Relaxed structures from a DFT study of the N vacancy at the threading screw (c-type) dislocation in GaN (P63mc)

They can include metastable forms and reference structures, such as a clean host or a free molecule. Learned potentials proposed many of the starting structures, and made any amorphous part.

The defect in the dipole's cell (Ga336N335, charge -3), relaxed in r2SCAN:
671
Lattice="17.5781 -19.2567 2.5678 20.6375 19.2567 -2.5087 0 0 10.3674" pbc="T T T"
N 15.41 13.244 -1.444
N 20.155 10.532 -1.253
N 23.32 10.562 -1.298
N 24.903 13.333 -1.285
N 18.579 13.273 -1.221
N 21.736 13.317 -1.171
N 20.14 16.075 -0.978
N 23.303 16.095 -0.996
Ga 13.748 8.692 -0.939
Ga 26.524 8.725 -0.858
Ga 15.356 11.426 -0.835
Ga 15.342 5.944 -0.669
Ga 24.93 5.978 -0.652
Ga 16.945 8.688 -0.699
Ga 23.333 8.723 -0.656
Ga 24.928 11.477 -0.721
Ga 20.142 8.703 -0.602
Ga 18.547 11.435 -0.639
Ga 21.736 11.466 -0.602
Ga 16.954 14.164 -0.618
Ga 18.543 5.954 -0.514
Ga 21.739 5.967 -0.506
Ga 20.133 14.208 -0.485
Ga 23.324 14.223 -0.512
Ga 16.953 3.209 -0.332
Ga 20.148 3.218 -0.281
Ga 23.34 3.228 -0.341
Ga 18.52 16.956 -0.294
N 4.242 3.243 -0.248
Ga 21.704 16.967 -0.24
Ga 12.195 0.462 0.022
Ga 15.383 0.466 -0.009
Ga 18.568 0.467 -0.001
Ga 21.742 0.476 0
N 7.488 3.232 0.058
N 32.702 3.215 0.13
N 9.26 0.392 0.236
Ga 2.617 2.291 0.232
Ga 23.394 -2.264 0.349
Ga 5.818 2.29 0.355
Ga 34.358 2.265 0.406
Ga 13.827 -2.283 0.489
N 9.047 5.951 0.494
Ga 26.586 -2.246 0.551
N 31.207 5.99 0.559
Ga 24.992 -5.014 0.742
N 10.617 8.706 0.674
N 8.95 -3.141 0.789
N 10.731 3.214 0.804
N 29.471 3.298 0.788
N 29.651 8.753 0.782
N 7.434 -5.919 0.937
Ga 12.246 -5.023 0.925
Ga 10.636 -2.242 0.948
Ga 9.043 2.388 0.872
Ga 7.387 5.036 0.869
Ga 32.84 5.002 0.931
N 12.215 5.943 0.96
N 28.014 6.029 0.973
N 13.788 8.694 1.016
Ga 28.171 -4.987 1.126
N 31.451 -3.289 1.056
Ga 30.998 0.048 1.079
Ga 8.985 7.786 1.135
N 26.465 8.765 1.094
N 15.389 11.44 1.119
Ga 10.651 -7.771 1.17
N 24.893 11.512 1.233
N 5.819 -3.16 1.322
Ga 31.081 2.354 1.305
N 15.364 5.916 1.288
N 24.866 5.995 1.3
N 16.959 8.681 1.254
N 23.298 8.738 1.296
N 18.556 11.45 1.313
N 16.987 14.207 1.332
Ga 29.739 -7.796 1.403
Ga 9.066 -4.983 1.38
Ga 29.901 -2.119 1.389
N 13.793 3.135 1.433
N 26.412 3.261 1.361
Ga 10.577 5.027 1.383
Ga 29.651 5.077 1.425
N 18.542 5.929 1.44
N 21.714 5.953 1.446
N 20.133 8.701 1.351
N 21.723 11.483 1.351
N 23.312 14.258 1.442
Ga 7.48 -7.77 1.522
N 34.588 -3.249 1.452
Ga 12.16 7.791 1.518
N 20.146 14.232 1.468
Ga 31.349 -5.084 1.614
N 32.967 -0.519 1.585
N 16.962 3.163 1.625
N 23.298 3.199 1.612
Ga 28.094 7.835 1.592
Ga 13.752 10.546 1.612
N 7.162 -0.369 1.67
N 27.931 0.492 1.668
N 20.137 3.18 1.674
Ga 26.515 10.584 1.739
N 18.573 16.992 1.658
N 21.725 17.004 1.714
Ga 5.879 -5.029 1.795
N 1.024 -0.406 1.843
N 4.165 -0.387 1.807
Ga 15.341 7.783 1.822
Ga 15.359 13.277 1.79
Ga 7.398 -2.25 1.898
N 36.061 -0.409 1.887
N 15.407 0.394 1.947
N 24.876 0.43 1.921
Ga 28.034 2.321 1.899
Ga 13.746 5.028 1.858
Ga 26.499 5.097 1.855
Ga 24.917 7.831 1.87
Ga 16.945 10.529 1.867
Ga 23.329 10.568 1.933
Ga 24.927 13.327 1.943
Ga 32.947 -2.342 2.029
N 12.248 0.291 1.978
N 18.573 0.417 1.955
N 21.736 0.426 1.956
Ga 18.54 7.788 1.987
Ga 21.734 7.804 2.004
Ga 20.14 10.542 1.977
Ga 18.546 13.281 2.007
Ga 12.225 2.221 2.052
Ga 16.945 5.04 2.089
Ga 23.329 5.064 2.091
Ga 21.733 13.304 2.058
Ga 4.249 -2.276 2.188
N 2.611 2.355 2.189
Ga 20.141 5.049 2.16
Ga 23.322 16.061 2.231
N 15.359 -16.037 2.336
N 18.596 -16.023 2.257
N 17.014 -2.337 2.278
N 20.202 -2.329 2.25
N 23.399 -2.326 2.309
Ga 8.804 0.348 2.311
Ga 15.377 2.288 2.313
Ga 24.927 2.324 2.267
N 5.799 2.382 2.304
Ga 20.129 16.042 2.251
N 13.838 -2.359 2.44
Ga 18.56 2.298 2.391
Ga 21.746 2.308 2.387
N 34.382 2.355 2.372
N 16.989 -13.293 2.525
N 20.205 -13.285 2.517
N 18.614 -5.072 2.484
N 21.812 -5.068 2.516
N 26.627 -2.318 2.522
N 18.604 -10.55 2.617
N 17.012 -7.811 2.642
N 20.212 -7.809 2.614
N 15.421 -5.078 2.594
Ga 26.552 -0.374 2.647
Ga 34.361 0.418 2.595
Ga 2.59 0.464 2.586
Ga 5.712 0.476 2.587
Ga 37.628 0.451 2.648
N 13.777 -13.283 2.705
N 23.42 -13.287 2.689
N 15.401 -10.548 2.712
N 21.812 -10.546 2.681
N 23.415 -7.801 2.737
N 25.014 -5.048 2.698
Ga 17.002 -0.453 2.698
Ga 20.173 -0.446 2.693
Ga 23.346 -0.43 2.703
Ga 16.982 -16.976 2.803
N 13.814 -7.81 2.819
Ga 13.844 -0.457 2.755
N 8.959 2.274 2.828
N 7.418 5.061 2.822
N 25.016 -10.546 2.903
N 12.236 -5.085 2.877
N 10.683 -2.416 2.908
N 32.872 5.158 2.879
N 12.197 -10.527 2.953
N 26.611 -7.782 3.005
Ga 18.62 -3.202 2.974
Ga 21.81 -3.19 2.993
Ga 4.189 3.213 2.976
Ga 18.592 -14.225 3.07
Ga 21.785 -14.218 3.149
N 10.612 -7.76 3.127
N 28.228 -5.001 3.086
Ga 15.447 -3.209 3.072
Ga 25.017 -3.15 3.136
Ga 10.715 -0.531 3.111
N 31.106 2.815 3.1
N 9.029 7.766 3.093
Ga 15.39 -14.24 3.158
Ga 20.197 -11.466 3.244
Ga 17.032 -5.961 3.21
Ga 20.215 -5.951 3.175
Ga 17.007 -11.479 3.257
Ga 18.614 -8.715 3.263
Ga 21.802 -8.703 3.315
Ga 23.406 -5.934 3.285
N 9.014 -4.983 3.341
Ga 7.369 3.181 3.27
N 10.622 4.97 3.345
Ga 13.819 -11.476 3.428
Ga 23.384 -11.461 3.396
Ga 15.431 -8.722 3.362
N 29.787 -7.789 3.362
Ga 13.856 -5.973 3.401
Ga 12.305 -3.237 3.375
N 29.954 -2.251 3.377
Ga 32.848 3.27 3.383
N 29.545 5.204 3.37
Ga 24.986 -8.695 3.515
N 7.433 -7.74 3.479
N 12.201 7.748 3.475
N 28.036 7.874 3.547
Ga 12.239 -8.705 3.603
Ga 26.589 -5.908 3.552
N 31.415 -5.053 3.571
Ga 28.245 -3.105 3.576
N 13.793 10.518 3.567
Ga 10.642 -11.463 3.743
Ga 10.658 -5.93 3.748
Ga 8.975 5.929 3.718
N 26.478 10.601 3.693
N 15.396 13.281 3.739
Ga 28.155 -8.698 3.836
N 5.848 -4.972 3.753
N 27.926 2.371 3.847
N 13.79 4.983 3.816
N 26.429 5.099 3.815
Ga 31.273 5.95 3.766
N 15.374 7.756 3.777
N 24.881 7.831 3.826
N 16.972 10.52 3.819
Ga 9.062 -8.686 3.936
N 7.434 -2.166 3.856
N 18.552 7.771 3.94
Ga 10.572 8.705 3.901
N 20.149 10.539 3.929
N 23.312 10.573 3.887
N 24.898 13.343 3.898
Ga 29.754 -5.932 3.973
Ga 9.081 -3.161 3.994
N 33.025 -2.237 3.995
Ga 30.014 -0.344 3.951
N 12.236 2.179 3.996
Ga 10.559 3.14 3.997
Ga 29.567 3.361 4.007
N 16.961 5.007 4.044
N 23.292 5.044 4.047
N 21.722 7.793 3.957
Ga 29.698 8.733 4.006
N 18.573 13.284 3.958
N 21.733 13.321 4.012
N 4.262 -2.228 4.144
N 20.132 5.023 4.113
Ga 7.479 -5.924 4.165
N 24.859 2.291 4.226
Ga 12.15 5.933 4.187
Ga 28.058 6.049 4.231
Ga 13.748 8.7 4.244
N 20.139 16.074 4.207
N 23.303 16.097 4.187
Ga 31.384 -3.211 4.269
N 15.377 2.246 4.267
N 18.552 2.262 4.346
N 21.717 2.272 4.342
Ga 26.501 8.764 4.329
Ga 15.349 11.449 4.346
Ga 5.897 -3.172 4.547
N 2.653 0.505 4.538
N 5.852 0.538 4.519
Ga 15.341 5.948 4.514
Ga 24.899 6.007 4.535
Ga 16.94 8.697 4.483
Ga 23.319 8.736 4.529
Ga 18.543 11.444 4.541
Ga 24.919 11.492 4.465
N 20.158 -0.484 4.647
N 26.452 -0.466 4.628
N 34.536 0.505 4.569
N 37.693 0.499 4.6
Ga 26.472 3.291 4.606
Ga 20.135 8.709 4.581
Ga 21.73 11.471 4.582
Ga 16.955 14.184 4.554
Ga 34.529 -3.224 4.665
N 13.774 -0.506 4.711
N 16.975 -0.491 4.652
N 23.323 -0.479 4.659
Ga 13.739 3.2 4.655
Ga 18.538 5.958 4.669
Ga 21.728 5.973 4.677
Ga 20.132 14.208 4.7
Ga 23.321 14.228 4.671
N 16.989 -16.912 4.76
Ga 28.076 0.564 4.77
Ga 23.322 3.237 4.842
N 18.601 -3.225 4.929
Ga 7.504 -0.402 4.908
N 31.371 0.524 4.875
N 4.247 3.241 4.934
Ga 16.952 3.21 4.852
Ga 20.143 3.219 4.903
Ga 18.524 16.952 4.891
Ga 21.706 16.967 4.943
N 18.601 -14.174 5.024
N 15.394 -3.228 5.029
N 21.807 -3.223 4.951
Ga 32.925 -0.45 5.008
Ga 4.255 -0.446 5.039
N 15.401 -14.181 5.113
N 21.798 -14.165 5.102
N 20.215 -5.963 5.13
N 25.026 -3.211 5.099
Ga 1.055 -0.458 5.068
Ga 36.086 -0.471 5.087
N 10.463 -0.401 5.091
Ga 24.925 0.508 5.135
N 17.007 -11.442 5.211
N 20.208 -11.438 5.198
N 18.612 -8.702 5.217
N 17.01 -5.961 5.165
N 23.424 -5.961 5.242
Ga 12.196 0.464 5.205
Ga 15.386 0.468 5.175
Ga 18.573 0.468 5.184
Ga 21.753 0.479 5.185
N 7.489 3.23 5.241
N 23.41 -11.448 5.35
N 15.412 -8.691 5.316
N 21.817 -8.703 5.269
N 12.169 -3.2 5.339
N 32.876 3.269 5.326
N 13.815 -11.408 5.381
N 13.8 -5.955 5.357
N 9.261 0.392 5.42
Ga 2.624 2.289 5.416
Ga 15.367 -16.081 5.541
Ga 18.578 -16.054 5.482
N 25.018 -8.717 5.471
N 26.626 -5.957 5.511
N 28.277 -3.173 5.547
Ga 17.013 -2.283 5.507
Ga 20.205 -2.278 5.477
Ga 23.401 -2.26 5.533
Ga 5.82 2.288 5.538
N 12.202 -8.685 5.559
Ga 34.468 2.263 5.592
Ga 20.185 -13.298 5.745
N 10.606 -11.429 5.698
N 10.595 -5.922 5.707
Ga 18.618 -5.032 5.713
Ga 21.808 -5.024 5.744
Ga 13.829 -2.281 5.672
Ga 26.6 -2.217 5.71
N 9.046 5.944 5.677
N 31.237 5.971 5.735
Ga 17 -13.311 5.751
Ga 18.605 -10.546 5.846
N 28.2 -8.731 5.793
Ga 20.208 -7.785 5.844
Ga 15.431 -5.035 5.824
Ga 31.266 2.259 5.813
Ga 13.841 -13.271 5.933
Ga 23.37 -13.3 5.914
Ga 15.429 -10.535 5.942
Ga 21.792 -10.54 5.909
N 9.021 -8.675 5.892
Ga 17.024 -7.786 5.872
N 29.803 -5.961 5.928
Ga 24.996 -5.002 5.925
N 29.577 3.236 5.944
N 10.615 8.69 5.856
Ga 13.836 -7.787 6.049
Ga 23.397 -7.778 5.965
N 8.951 -3.137 5.973
N 10.732 3.211 5.987
N 29.658 8.74 5.964
Ga 24.978 -10.547 6.129
N 7.434 -5.91 6.121
Ga 12.248 -5.019 6.109
Ga 10.637 -2.24 6.131
Ga 9.043 2.386 6.055
Ga 7.387 5.032 6.052
Ga 32.881 5.026 6.128
N 12.216 5.936 6.144
Ga 12.238 -10.537 6.181
Ga 26.574 -7.772 6.227
N 31.415 -3.181 6.212
N 28.058 5.985 6.186
N 13.79 8.679 6.199
Ga 28.163 -4.985 6.291
Ga 8.981 7.778 6.318
N 26.48 8.746 6.284
N 15.398 11.405 6.298
Ga 10.653 -7.763 6.354
N 16.965 8.666 6.437
N 24.901 11.504 6.419
N 5.819 -3.156 6.506
N 15.367 5.909 6.471
N 24.895 5.962 6.489
N 20.142 8.687 6.534
N 23.311 8.723 6.483
N 18.572 11.421 6.493
N 21.732 11.474 6.536
N 17.023 14.134 6.503
Ga 29.744 -7.781 6.587
Ga 9.067 -4.978 6.564
N 34.578 -3.219 6.611
Ga 29.741 -2.244 6.605
N 13.795 3.132 6.617
N 26.494 3.176 6.56
Ga 10.577 5.023 6.566
Ga 29.709 5.019 6.599
N 18.549 5.921 6.624
N 21.727 5.94 6.632
N 23.319 14.255 6.626
Ga 7.478 -7.76 6.706
Ga 12.159 7.783 6.701
N 20.156 14.223 6.653
Ga 31.341 -5.026 6.792
N 28.233 0.341 6.789
N 16.968 3.159 6.809
N 23.33 3.18 6.8
Ga 28.111 7.811 6.781
Ga 13.756 10.527 6.795
N 18.579 16.979 6.848
N 7.165 -0.367 6.854
N 20.15 3.173 6.859
Ga 26.523 10.572 6.924
N 21.732 17.004 6.896
Ga 5.878 -5.024 6.979
N 1.038 -0.408 7.024
N 4.169 -0.386 6.99
N 32.988 -0.439 6.983
N 36.108 -0.421 7.049
Ga 13.747 5.024 7.043
Ga 26.531 5.048 7.042
Ga 15.345 7.775 7.006
Ga 16.955 10.51 7.05
Ga 15.379 13.233 6.968
Ga 7.399 -2.248 7.081
N 15.412 0.392 7.131
N 18.586 0.415 7.139
N 21.773 0.421 7.141
N 24.98 0.405 7.098
Ga 28.167 2.283 7.061
Ga 24.931 7.809 7.056
Ga 23.337 10.557 7.117
Ga 24.932 13.322 7.128
Ga 32.951 -2.34 7.218
N 29.492 -0.359 7.157
N 12.251 0.289 7.161
Ga 12.227 2.218 7.237
Ga 18.547 7.779 7.171
Ga 21.743 7.793 7.189
Ga 20.153 10.525 7.162
Ga 18.573 13.24 7.194
Ga 21.743 13.297 7.243
Ga 16.949 5.036 7.274
Ga 20.148 5.043 7.345
Ga 23.343 5.05 7.279
N 18.612 -16.02 7.438
Ga 4.25 -2.275 7.372
N 20.209 -2.329 7.433
N 2.616 2.355 7.373
Ga 20.143 16.037 7.435
Ga 23.327 16.059 7.415
N 15.408 -16.021 7.502
N 17.017 -2.337 7.462
N 23.413 -2.331 7.492
Ga 8.806 0.348 7.495
Ga 15.38 2.286 7.497
Ga 24.96 2.302 7.464
N 5.801 2.383 7.488
N 13.839 -2.359 7.624
Ga 18.567 2.296 7.576
Ga 21.762 2.303 7.574
N 34.442 2.347 7.555
N 17.001 -13.286 7.707
N 20.209 -13.284 7.7
N 18.615 -5.07 7.667
N 21.811 -5.066 7.699
N 26.655 -2.376 7.686
Ga 31.362 0.415 7.713
N 18.607 -10.547 7.8
N 17.014 -7.808 7.826
N 20.211 -7.808 7.798
N 15.422 -5.077 7.778
Ga 34.515 0.443 7.807
Ga 2.599 0.464 7.77
Ga 5.715 0.477 7.771
Ga 37.657 0.451 7.832
N 13.804 -13.266 7.894
N 23.419 -13.292 7.872
N 15.409 -10.541 7.897
N 21.811 -10.548 7.864
N 23.41 -7.807 7.92
N 25.007 -5.064 7.88
Ga 13.847 -0.458 7.939
Ga 17.009 -0.454 7.881
Ga 20.193 -0.447 7.875
Ga 23.393 -0.435 7.886
Ga 26.614 -0.442 7.875
N 31.215 2.314 7.906
Ga 17.008 -16.975 7.985
N 13.816 -7.809 8.003
N 8.959 2.273 8.012
N 7.416 5.059 8.006
N 25.009 -10.561 8.084
N 12.203 -10.528 8.139
N 12.237 -5.085 8.061
N 10.684 -2.417 8.092
N 32.834 5.053 8.081
N 26.593 -7.826 8.182
N 28.185 -5.134 8.246
Ga 18.624 -3.2 8.157
Ga 21.815 -3.188 8.178
Ga 4.192 3.213 8.162
Ga 15.409 -14.234 8.341
Ga 18.599 -14.224 8.254
Ga 21.786 -14.221 8.332
N 10.614 -7.763 8.312
Ga 15.448 -3.209 8.256
Ga 25.02 -3.164 8.325
Ga 10.716 -0.532 8.295
N 9.026 7.761 8.277
Ga 17.012 -11.475 8.441
Ga 20.198 -11.467 8.428
Ga 18.615 -8.713 8.447
Ga 17.033 -5.959 8.395
Ga 20.215 -5.95 8.359
Ga 15.433 -8.718 8.548
Ga 21.798 -8.706 8.498
N 29.785 -7.828 8.542
Ga 23.398 -5.94 8.469
N 9.016 -4.985 8.525
N 29.89 -2.643 8.513
Ga 32.796 3.143 8.515
Ga 7.369 3.181 8.454
N 10.621 4.968 8.529
Ga 13.829 -11.467 8.615
Ga 23.379 -11.469 8.579
Ga 13.857 -5.973 8.585
Ga 12.306 -3.238 8.559
N 29.642 4.996 8.557
Ga 24.971 -8.717 8.7
N 7.437 -7.746 8.664
Ga 26.552 -5.972 8.745
N 31.429 -5.141 8.738
N 12.2 7.742 8.66
N 28.07 7.8 8.732
Ga 12.24 -8.706 8.787
Ga 28.164 -3.304 8.817
N 13.792 10.507 8.753
Ga 10.648 -11.476 8.917
Ga 10.658 -5.932 8.932
N 5.852 -4.974 8.937
Ga 8.973 5.926 8.902
N 26.491 10.572 8.877
Ga 28.149 -8.719 9.019
N 7.435 -2.166 9.04
N 27.994 2.221 9.014
N 13.79 4.98 9
N 26.463 5.038 8.989
Ga 31.278 5.928 8.972
N 15.376 7.751 8.962
N 24.897 7.805 9.007
N 16.98 10.506 9.004
Ga 9.065 -8.695 9.118
N 33.093 -2.479 9.134
Ga 29.628 -0.857 9.143
N 18.557 7.765 9.124
N 21.731 7.786 9.141
Ga 10.57 8.698 9.085
Ga 29.754 -5.98 9.151
Ga 9.082 -3.163 9.177
N 12.235 2.177 9.181
Ga 10.558 3.138 9.18
Ga 29.701 3.121 9.212
N 16.963 5.005 9.228
N 23.307 5.033 9.23
Ga 29.703 8.715 9.193
Ga 7.481 -5.928 9.348
N 4.264 -2.228 9.328
N 20.139 5.02 9.297
N 24.88 2.267 9.412
Ga 12.15 5.93 9.371
Ga 28.117 5.949 9.396
Ga 31.403 -3.329 9.484
N 31.384 -0.191 9.497
N 15.377 2.245 9.451
N 18.554 2.261 9.53
N 21.725 2.271 9.526
Ga 5.899 -3.173 9.731
N 2.652 0.506 9.722
N 5.851 0.539 9.704
N 34.552 0.493 9.743
N 16.971 -0.492 9.835
N 20.148 -0.486 9.828
N 23.299 -0.489 9.833
N 26.364 -0.547 9.807
N 37.692 0.494 9.787
Ga 13.739 3.198 9.839
Ga 26.537 3.226 9.782
N 17.002 -16.913 9.946
Ga 34.597 -3.336 9.868
N 13.773 -0.508 9.895
Ga 33.088 -0.718 10.012
N 18.597 -3.228 10.113
N 21.799 -3.227 10.134
Ga 7.503 -0.402 10.092
N 18.6 -14.173 10.209
N 15.392 -3.231 10.213
Ga 4.255 -0.446 10.224
Ga 28.007 0.433 10.163
N 15.399 -14.184 10.298
N 21.797 -14.165 10.286
N 17.006 -5.967 10.349
N 20.211 -5.966 10.314
N 25.008 -3.233 10.285
Ga 1.057 -0.459 10.256
Ga 36.097 -0.474 10.303
N 10.461 -0.403 10.275
Ga 24.895 0.49 10.337
N 17.003 -11.444 10.395
N 20.206 -11.438 10.382
N 18.609 -8.705 10.401
N 23.418 -5.97 10.426
N 23.407 -11.451 10.534
N 15.404 -8.705 10.502
N 21.813 -8.706 10.453
N 13.798 -5.961 10.541
N 12.168 -3.203 10.523
N 13.799 -11.447 10.569
Ga 15.387 -16.073 10.745
Ga 18.585 -16.053 10.668
N 12.199 -8.699 10.743
N 25.013 -8.724 10.657
N 26.62 -5.974 10.705
Ga 17.01 -2.284 10.691
Ga 20.201 -2.28 10.661
N 28.241 -3.21 10.765
Ga 16.996 -13.31 10.937
Ga 20.184 -13.297 10.929
N 10.604 -11.465 10.876
N 10.594 -5.93 10.891
Ga 18.615 -5.035 10.897
Ga 21.805 -5.027 10.928
Ga 18.601 -10.548 11.031
N 28.194 -8.743 10.977
Ga 20.205 -7.787 11.028
Ga 15.429 -5.039 11.008
Ga 13.812 -13.321 11.12
Ga 23.37 -13.3 11.099
Ga 15.416 -10.554 11.126
Ga 21.789 -10.542 11.094
N 9.022 -8.693 11.075
Ga 17.018 -7.793 11.056
Ga 23.393 -7.782 11.149
N 29.794 -5.988 11.111
Ga 13.832 -7.794 11.233
Ga 24.977 -10.551 11.314
Ga 12.231 -10.553 11.364
Ga 26.572 -7.778 11.416
